Relaxed structures: amorphous Zn67Ga20In7Sn6 oxide

A learned potential made each cell by melting and quenching, and DFT then relaxed it at 0 K.

A cell of the glass, with its volume free (Ga9In3O54Sn3Zn30), relaxed in r2SCAN+rVV10:
99
Lattice="10.5323 0 0 0 10.5323 0 0 0 10.5323" pbc="T T T"
Zn 10.452 1.281 0.016
Zn 4.074 6.95 0.05
O 0.525 10.05 0.109
Zn 1.79 3.292 0.24
O 2.294 7.611 0.241
In 4.98 3.183 0.492
O 7.326 6.794 0.544
O 5.095 8.61 0.538
O 8.061 9.4 0.471
Zn 0.831 6.572 0.975
Zn 7.524 0.558 1.289
O 5.59 1.22 1.324
O 4.576 5.442 1.266
O 6.896 3.827 1.38
O 1.589 4.779 1.406
Ga 6.404 5.66 1.643
O 3.015 10.149 1.582
O 0.972 1.91 1.699
Zn 8.522 8.024 1.785
O 3.747 3.018 2.202
O 9.33 3.877 2.357
O 10.125 7.14 2.391
Zn 4.395 9.052 2.399
Ga 1.745 0.446 2.607
Sn 3.071 4.913 2.786
Ga 0.292 3.092 2.954
O 0.459 9.744 3.001
O 8.027 1.003 3.111
Ga 4.678 1.68 3.128
Zn 7.741 2.94 3.17
Zn 9.185 5.584 3.271
O 7.174 5.831 3.273
O 2.259 6.703 3.425
O 7.896 8.813 3.422
O 4.848 7.694 3.607
O 4.887 10.483 3.779
Sn 0.635 7.983 4.026
Zn 9.447 10.465 3.959
O 2.644 1.256 4.086
O 1.608 3.899 4.08
Zn 6.774 10.223 4.076
Zn 6.646 7.525 4.176
O 5.937 2.539 4.275
O 4.388 5.081 4.28
O 10.341 1.849 4.436
Zn 6.281 4.591 4.695
O 10.282 6.286 4.826
Ga 3.531 7.288 4.844
O 8.209 4.142 4.987
O 2.305 8.751 5.025
Zn 3.424 10.335 5.313
O 9.976 9.122 5.414
Sn 1.533 2.309 5.507
Zn 1.092 5.23 5.685
Zn 9.07 2.643 5.829
O 7.259 6.986 5.894
Zn 6.127 1.48 5.981
Zn 8.753 5.706 6.01
O 6.952 10.09 6.043
Zn 3.957 4.536 6.081
O 2.717 6.127 6.21
O 0.162 3.61 6.48
O 4.576 8.112 6.52
O 1.577 0.74 6.743
O 4.426 0.79 6.733
O 5.786 4.772 6.689
O 2.863 3.184 6.798
In 8.322 8.563 6.754
Zn 0.509 9.718 6.99
O 7.709 2.069 7.081
Zn 5.788 6.675 7.325
Zn 5.407 9.701 7.329
O 9.469 6.695 7.501
Zn 3.088 7.594 7.646
Zn 6.862 3.692 7.778
O 1.422 8.373 8.085
O 9.275 9.898 8.11
In 2.884 1.549 8.228
Zn 10.507 3.801 8.423
Zn 7.857 0.718 8.543
Ga 0.471 6.87 8.529
O 7.089 7.613 8.522
Zn 3.11 4.792 8.622
O 4.239 6.339 8.734
O 1.262 5.246 8.764
O 8.681 4.347 9.091
O 6.251 10.187 9.054
O 0.917 2.348 9.296
Zn 8.374 6.288 9.329
O 6.292 2.984 9.438
O 3.292 10.389 9.358
O 3.429 3.15 9.641
Zn 9.66 9.085 9.841
O 10.02 7.161 10.099
Ga 6.672 8.521 10.079
O 8.548 1.583 10.399
Ga 7.877 3.298 10.389
Zn 4.853 0.065 10.462
Ga 2.203 9.414 10.514

A cell of the glass, with its volume free (Ga9In3O55Sn3Zn31), relaxed in r2SCAN+rVV10:
101
Lattice="10.8484 0 0 0 10.8484 0 0 0 10.8484" pbc="T T T"
Ga 8.452 1.896 0.213
Ga 9.429 7.114 0.316
O 10.162 1.125 0.458
Zn 5.289 8.253 0.648
O 7.972 6.082 0.726
Zn 5.248 0.261 0.767
O 9.271 8.925 0.759
O 2.105 2.591 0.852
O 0.293 6.858 0.889
Zn 2.387 9.571 0.877
O 4.909 3.777 1.07
O 2.417 5.423 1.295
Zn 4.363 5.582 1.338
O 6.564 9.759 1.532
O 10.401 3.927 1.601
O 7.975 2.194 1.918
O 1.512 10.718 2.127
Ga 10.838 0.816 2.181
Zn 6.189 3.026 2.213
O 5.41 6.918 2.208
O 5.316 1.212 2.463
In 1.524 3.848 2.511
Zn 7.214 6.243 2.545
Zn 1.562 6.952 2.501
O 2.917 8.394 2.533
Zn 9.609 8.904 2.722
Sn 9.04 3.569 3.016
O 7.214 4.393 3.158
O 9.55 10.807 3.162
O 0.328 2.203 3.428
O 8.27 7.661 3.376
Zn 4.543 8.095 3.405
In 6.542 10.608 3.492
O 0.384 8.218 3.66
Zn 1.8 9.604 3.692
Zn 4.139 1.592 3.915
O 1.525 5.516 4.004
O 2.832 2.937 4.099
O 9.708 4.833 4.493
Zn 10.659 6.607 4.586
O 5.667 8.944 4.6
O 8.703 2.339 4.726
Ga 1.498 1.682 4.844
O 2.707 0.126 4.882
Ga 9.348 0.526 4.976
O 7.959 10.126 5.03
O 5.58 1.01 5.115
Sn 7.511 8.109 5.168
O 6.7 6.231 5.272
Zn 2.456 4.53 5.385
O 0.209 0.505 5.705
Zn 10.127 3.408 5.806
Zn 8.315 5.381 5.816
Zn 7.033 1.985 5.922
O 9.3 7.148 5.948
O 1.125 3.097 6.162
Zn 4.302 0.074 6.386
Zn 5.295 6.146 6.427
Zn 1.343 10.064 6.512
O 3.814 4.878 6.713
O 8.509 1.038 6.882
O 7.378 8.46 7.176
O 8.975 4.171 7.259
O 3.344 1.514 7.435
O 0.544 8.511 7.372
Zn 4.285 3.156 7.523
O 6.173 2.647 7.57
O 4.379 7.405 7.596
Zn 7.618 10.367 7.574
O 2.864 9.743 7.713
Zn 1.616 2.112 7.8
In 9.423 8.081 7.854
O 5.604 10.53 7.924
Zn 9.409 1.994 8.199
Zn 5.688 8.583 8.311
Zn 7.259 3.988 8.407
O 6.153 5.504 8.429
Ga 1.864 8.453 8.679
Sn 4.008 5.846 8.814
O 0.26 1.547 8.926
Zn 6.057 1.306 8.963
Zn 9.771 4.811 8.966
O 8.995 9.852 9.043
Zn 3.668 10.77 9.141
O 3.539 3.951 9.26
O 2.192 6.718 9.275
O 9.391 6.656 9.325
O 8.561 3.1 9.647
O 0.593 4.387 9.704
Zn 10.636 10.579 9.858
O 6.682 8.39 9.984
Zn 6.798 6.362 10.097
O 1.31 9.479 10.107
O 4.493 1.422 10.165
O 7.26 0.64 10.38
O 4.786 6.521 10.511
Zn 0.459 2.722 10.676
Ga 1.311 5.774 10.66
Ga 3.683 2.957 10.844
O 4.094 9.681 10.814
Ga 7.792 9.667 10.757

A cell of the glass, with its volume free (Ga9In3O54Sn3Zn30), relaxed in r2SCAN+rVV10:
99
Lattice="10.6555 0 0 0 10.6555 0 0 0 10.6555" pbc="T T T"
O 3.949 2.502 0.064
Zn 2.071 3.265 0.111
Sn 5.494 4.001 0.076
Zn 9.722 6.03 0.061
Zn 7.189 7.164 0.095
Zn 2.879 6.415 0.414
Ga 5.898 10.017 0.358
Zn 9.139 9.273 0.692
Ga 2.777 9.451 0.688
Zn 9.62 2.743 0.788
Zn 0.551 0.376 1.05
O 1.857 4.942 1.149
O 4.555 5.469 1.119
O 7.128 8.934 1.06
O 0.856 2.268 1.242
O 9.494 4.652 1.361
O 3.173 7.918 1.589
O 5.454 0.548 1.747
Zn 3.74 1.529 1.746
O 6.512 3.183 1.671
O 2.566 0.015 2.074
O 7.384 6.77 2.243
O 10.172 9.861 2.215
O 8.8 1.804 2.285
Ga 6.967 1.515 2.506
Zn 3.305 4.692 2.483
Zn 0.384 5.067 2.476
In 7.71 4.737 2.631
Zn 5.312 6.669 2.558
O 0.313 6.954 2.766
Ga 7.404 8.496 3.049
O 3.364 2.854 3.091
Zn 1.363 2.46 3.19
Zn 2.186 7.431 3.179
O 7.449 10.402 3.255
Ga 9.417 0.381 3.419
Zn 5.263 10.257 3.514
O 5.818 5.001 3.647
O 5.573 8.315 3.678
O 3.305 6.028 3.937
Zn 2.157 10.318 4.014
Zn 5.007 3.265 4.084
O 1.005 4.14 4.102
O 0.714 0.956 4.167
O 6.239 1.842 4.259
Ga 10.358 7.684 4.321
O 8.6 4.104 4.371
O 8.751 8.509 4.4
O 1.433 8.578 4.691
O 3.928 10.527 4.936
Zn 4.99 5.813 5.132
O 8.998 0.823 5.189
Zn 2.487 4.656 5.218
Zn 8.009 2.55 5.256
Zn 10.146 4.687 5.331
O 10.5 6.546 5.795
Zn 4.844 8.784 5.765
O 4.375 3.945 5.866
Zn 8.246 9.719 5.866
Zn 5.698 0.888 5.991
Zn 0.058 1.409 5.996
O 6.361 9.824 6.429
O 5.019 7.003 6.529
O 10.32 3.225 6.647
In 1.81 7.693 6.623
O 2.261 5.689 6.791
O 7.036 2.17 6.905
Zn 2.961 0.287 6.954
O 7.938 7.723 7.211
O 3.332 9.044 7.211
O 1.108 0.605 7.436
O 4.382 1.549 7.492
Sn 5.49 3.415 7.487
O 6.911 4.904 7.45
Ga 6.476 6.689 7.599
Zn 9.627 6.99 7.611
O 8.896 10.376 7.717
O 0.339 8.334 7.892
Zn 7.137 9.245 8.233
Ga 10.633 3.783 8.34
Ga 2.832 5.238 8.448
Sn 0.05 10.087 8.709
In 8.052 1.38 8.762
O 9.832 5.426 8.767
Zn 4.142 8.265 8.808
O 4.486 4.54 8.869
O 1.688 3.849 8.977
Zn 8.043 4.496 9.004
O 5.998 7.737 9.129
O 6.341 2.753 9.337
O 2.807 6.901 9.255
O 6.533 0.087 9.437
Zn 4.743 1.187 9.37
O 9.302 2.933 9.449
O 9.571 0.269 10.205
O 4.213 9.843 10.211
O 9.093 7.714 10.259
O 1.367 9.903 10.27
O 7.069 5.25 10.47

A cell of the glass, with its volume free (Ga9In3O52Sn2Zn30), relaxed in r2SCAN+rVV10:
96
Lattice="10.6571 0 0 0 10.6571 0 0 0 10.6571" pbc="T T T"
Zn 1.508 9.719 0.004
O 1.009 5.965 0.175
O 10.204 9.001 0.304
O 9.349 2.658 0.44
O 7.544 10.512 0.419
In 3.013 2.542 0.492
Zn 5.197 8.261 0.488
O 6.253 6.6 0.662
O 1.412 1.023 0.914
O 3.707 6.969 1.02
Sn 4.873 5.276 1.592
Zn 7.934 5.934 1.638
O 2.165 9.409 1.731
O 5.582 1.309 1.864
Ga 0.509 5.956 2.036
O 3.587 3.491 2.218
O 6.662 4.466 2.232
Zn 6.582 10.334 2.249
Zn 9.642 2.824 2.302
O 9.537 6.84 2.291
Zn 9.613 8.759 2.294
O 4.987 9.021 2.307
Ga 3.201 8.077 2.417
O 0.268 4.239 2.51
Ga 1.458 0.255 2.678
Zn 6.577 2.57 2.863
O 1.81 6.767 3.061
O 8.193 9.779 3.196
O 0.342 1.684 3.381
O 4.46 5.889 3.429
O 0.216 9.714 3.56
O 8.364 2.309 3.692
Ga 3.759 2.488 3.727
O 2.959 0.757 3.777
Zn 4.341 9.937 3.971
Zn 0.852 3.561 4.175
O 3.151 8.44 4.365
In 9.583 0.583 4.476
O 5.357 2.782 4.609
Ga 3.01 6.513 4.592
O 5.959 10.65 4.627
Zn 5.409 4.818 4.742
Zn 1.109 8.5 4.729
Ga 7.249 9.345 4.775
O 2.526 3.182 5.011
Zn 8.4 3.627 5.079
O 6.543 7.746 5.111
O 10.233 4.201 5.538
Zn 2.075 1.287 5.651
O 7.084 4.874 5.771
O 1.448 6.834 5.772
O 4.007 5.687 5.885
O 8.615 10.04 5.882
Zn 5.287 1.158 6.04
O 0.242 1.349 6.281
Ga 7.374 6.648 6.255
O 9.179 6.907 6.276
O 0.757 9.313 6.537
Zn 3.119 4.009 6.682
O 3.508 0.899 6.785
O 8.112 2.346 6.764
Sn 0.061 5.708 6.847
Zn 10.027 2.807 7.136
Zn 9.613 8.638 7.111
Zn 7.888 0.503 7.347
Zn 6.764 3.602 7.338
O 6.022 0.218 7.625
O 4.838 3.963 7.581
Zn 4.704 6.018 7.646
O 1.725 4.873 7.663
In 2.015 8.073 7.672
Zn 0.76 0.179 7.786
O 6.46 6.993 7.908
O 9.864 4.324 8.299
O 0.183 7.229 8.329
Zn 6.321 9.01 8.36
Zn 3.984 0.164 8.529
O 8.318 9.307 8.453
O 3.526 7.14 8.635
O 2.127 9.919 8.887
O 10.074 0.663 9.182
O 6.923 4.11 9.24
Zn 5.132 3.383 9.395
Zn 0.885 4.599 9.399
Zn 6.992 6.102 9.561
O 1.505 2.848 9.736
O 5.094 9.541 9.764
O 4.383 1.663 9.852
Zn 8.724 4.01 9.914
Ga 8.931 10.042 10.039
Zn 2.849 6.203 10.144
Zn 10.151 7.156 10.154
Ga 0.156 1.824 10.422
O 8.728 5.913 10.435
O 4.002 4.54 10.533
Zn 5.806 0.599 10.651

A cell of the glass, with its volume free (Ga9In3O54Sn3Zn30), relaxed in r2SCAN+rVV10:
99
Lattice="10.6149 0 0 0 10.6149 0 0 0 10.6149" pbc="T T T"
Ga 0.16 0.746 0.182
In 4.717 0.777 0.781
O 8.698 2.216 0.806
O 5.953 4.088 0.811
O 8.314 6.239 0.833
Sn 9.052 8.319 0.843
O 3.11 4.577 0.923
Zn 6.35 6.125 0.91
O 1.166 2.051 1.071
Ga 4.22 8.189 1.112
Zn 7.801 0.326 1.418
O 2.411 7.751 1.429
O 9.784 10.29 1.356
O 10.596 4.941 1.49
Ga 7.294 3.067 1.648
Zn 1.857 5.793 1.67
O 7.336 9.029 1.688
Zn 10.181 3.033 1.871
Ga 4.404 3.84 1.951
O 3.737 2.111 2.067
O 4.404 9.77 2.165
O 6.467 1.516 2.279
O 5.223 7.037 2.304
O 10.055 7.677 2.489
Sn 9.186 5.865 2.825
Ga 2.087 1.946 2.952
O 8.156 4.077 2.959
Zn 10.166 0.056 3.298
Zn 6.459 8.25 3.313
O 0.197 1.899 3.431
Zn 1.553 7.985 3.396
O 2.415 6.189 3.541
O 5 4.242 3.637
Zn 4.373 6.111 3.785
O 7.84 6.97 3.915
Ga 4.058 9.945 3.959
Zn 6.903 0.728 4.088
O 2.858 0.732 4.234
O 0.394 9.23 4.323
O 2.306 3.271 4.354
O 8.579 10.473 4.38
Zn 6.837 3.98 4.503
O 10.291 5.765 4.515
Zn 9.159 8.415 4.471
O 5.798 9.726 4.6
Zn 4.141 2.651 4.882
O 2.977 8.741 4.851
O 6.141 2.228 4.98
In 1.596 5.105 5.105
Zn 0.52 2.365 5.307
O 5.285 6.713 5.329
Zn 1.678 10.175 5.519
Zn 7.09 6.625 5.922
O 7.751 4.703 6.023
Zn 3.789 7.515 6.14
O 8.096 8.422 6.249
Zn 9.564 5.302 6.29
O 0.311 0.797 6.352
O 0.34 3.895 6.418
Zn 9.136 10.373 6.352
Zn 6.403 9.433 6.514
O 2.225 6.387 6.627
O 4.245 2.329 6.812
Zn 6.169 1.959 6.869
O 7.413 0.435 7.272
Zn 0.899 7.599 7.506
O 4.943 8.533 7.54
O 10.498 9.209 7.531
O 2.707 10.488 7.565
O 10.017 6.35 7.931
Zn 7.579 4.6 8.032
O 7.232 6.474 8.039
Ga 3.259 1.633 8.115
Zn 8.735 7.918 8.082
Ga 0.738 0.188 8.174
Zn 0.204 3.325 8.259
O 6.672 2.956 8.498
Zn 2.622 5.719 8.546
Zn 5.43 6.777 8.526
O 1.573 2.063 8.643
O 4.41 5.174 8.597
Ga 3.558 9.194 8.599
O 2.432 7.741 8.862
O 9.148 3.982 9.134
O 9.908 1.098 9.164
In 7.922 1.439 9.183
Zn 5.13 3.686 9.469
O 1.233 4.722 9.48
O 8.273 8.884 9.686
O 3.989 2.112 9.813
O 1.325 10.233 9.946
Sn 10.041 5.548 9.975
Zn 6.419 9.104 10.164
O 4.192 9.644 10.257
O 6.571 0.449 10.394
Zn 2.243 3.167 10.414
O 5.433 7.419 10.402
O 10.536 7.411 10.401
Zn 1.538 8.44 10.485

A cell of the glass, with its volume free (Ga9In3O54Sn3Zn30), relaxed in r2SCAN+rVV10:
99
Lattice="10.654 0 0 0 10.654 0 0 0 10.654" pbc="T T T"
Zn 8.077 10.162 0.013
Sn 1.819 2.869 0.11
Zn 4.23 4.969 0.075
In 9.55 6.836 0.166
O 3.232 9.079 0.344
O 6.068 5.149 0.521
O 6.878 2.199 0.604
Zn 4.896 2.026 0.652
Ga 5.359 9.471 0.841
Ga 2.219 7.569 0.869
O 3.563 3.393 0.987
O 0.429 7.962 1.226
O 9.02 4.886 1.267
Zn 2.677 0.035 1.383
Zn 6.391 6.792 1.548
Zn 7.001 3.966 1.65
O 7.209 9.919 1.636
O 4.575 0.421 1.729
O 8.319 7.335 1.777
Ga 10.025 3.431 1.852
O 1.2 3.25 2.014
Zn 7.368 1.105 2.212
O 9.257 1.784 2.492
O 5.262 8.255 2.453
O 2.405 7.282 2.692
O 1.513 10.246 2.807
Ga 8.803 5.87 2.985
Zn 8.091 8.843 2.953
Zn 2.778 3.691 3.05
O 6.974 5.567 3.181
Zn 10.569 0.646 3.327
O 6.468 2.869 3.306
Zn 4.162 6.875 3.298
Sn 0.74 8.281 3.322
O 4.151 4.963 3.36
Zn 5.027 1.317 3.627
O 9.593 4.216 3.664
O 9.766 9.504 3.722
O 3.296 1.959 3.966
Zn 8.316 2.836 4.017
O 10.169 6.77 3.995
O 6.678 0.365 4.056
Zn 5.697 9.3 4.094
Zn 2.429 0.113 4.508
In 5.726 4.444 4.539
O 7.281 8.282 4.756
O 1.857 4.515 4.993
O 0.799 1.309 5.052
Zn 0.025 5.107 5.076
O 1.643 8.725 5.161
O 4.205 10.109 5.155
O 4.407 6.861 5.321
Zn 9.074 8.718 5.458
Zn 2.449 2.665 5.611
Zn 7.338 0.587 5.85
O 8.502 2.281 5.798
Ga 3.153 5.523 5.862
Zn 3.472 8.459 5.937
Zn 6.529 6.962 5.965
O 6.861 5.081 6.105
Ga 10.06 1.346 6.24
O 4.129 3.971 6.269
O 9.055 10.455 6.499
Zn 8.235 3.975 6.782
O 9.963 4.766 6.801
O 9.82 7.919 7
Zn 1.078 8.165 6.995
Zn 4.424 0.172 7.075
O 3.11 1.692 7.243
O 6.149 0.95 7.263
O 2.475 6.582 7.296
O 6.14 7.791 7.655
O 0.019 2.062 7.819
Zn 9.559 6.235 7.89
O 3.654 9.113 7.857
Ga 3.988 3.397 8.066
Zn 1.604 1.066 8.237
Zn 9.629 9.619 8.215
O 0.946 9.821 8.215
O 7.818 3.233 8.659
O 4.813 5.108 8.73
In 4.347 7.227 8.683
Zn 1.709 5.551 8.844
O 2.316 3.747 9.009
Sn 6.672 1.47 9.126
Ga 9.476 2.446 9.155
O 8.059 6.179 9.217
Ga 7.148 7.828 9.168
O 8.649 0.776 9.334
O 4.945 2.45 9.334
Zn 6.705 4.798 9.319
O 0.225 6.524 9.326
Zn 2.465 9.613 9.345
O 8.727 8.669 9.679
O 6.071 10.382 9.932
O 2.106 0.955 10.31
O 2.972 6.419 10.296
O 5.752 7.821 10.436
O 10.454 2.998 10.571
